Relaxed crystal structures

SrS3 (P4bm), relaxed in r2SCAN:
{"group": "P4bm", "cell": {"a": 6.847, "c": 3.893}, "sites": [["Sr", "2a", 0, 0, 0], ["S", "2b", 0, 0.5, 0.1851], ["S", "4c", 0.1789, 0.6789, 0.4799]]}

SrS2 (C2/c), relaxed in r2SCAN:
{"group": "C2/c", "cell": {"a": 9.076, "b": 4.561, "c": 8.476, "beta": 118.58}, "sites": [["Sr", "4e", 0, 0.1369, 0.25], ["S", "8f", 0.1604, 0.3634, 0.024]]}

SrS3 (Imm2), relaxed in r2SCAN:
{"group": "Imm2", "cell": {"a": 7.3, "b": 4.684, "c": 6.401}, "sites": [["Sr", "2a", 0, 0, 0], ["S", "2b", 0, 0.5, 0.3334], ["S", "4c", 0.23, 0.5, 0.1342]]}

SrS3 (Pmmn), relaxed in r2SCAN:
{"group": "Pmmn", "origin": 1, "cell": {"a": 7.385, "b": 5.445, "c": 5.086}, "sites": [["Sr", "2b", 0, 0.5, 0.7722], ["S", "2a", 0, 0, 0.0147], ["S", "4f", 0.2233, 0, 0.767]]}

SrS4 (C2), relaxed in r2SCAN:
{"group": "C2", "cell": {"a": 8.45, "b": 6.097, "c": 5.512, "beta": 107.92}, "sites": [["Sr", "2a", 0, 0, 0], ["S", "4c", 0.2734, 0.3116, 0.2774], ["S", "4c", 0.0602, 0.4996, 0.1983]]}

SrS2 (P4/mbm), relaxed in r2SCAN:
{"group": "P4/mbm", "cell": {"a": 6.086, "c": 3.941}, "sites": [["Sr", "2a", 0, 0, 0], ["S", "4h", 0.1232, 0.6232, 0.5]]}
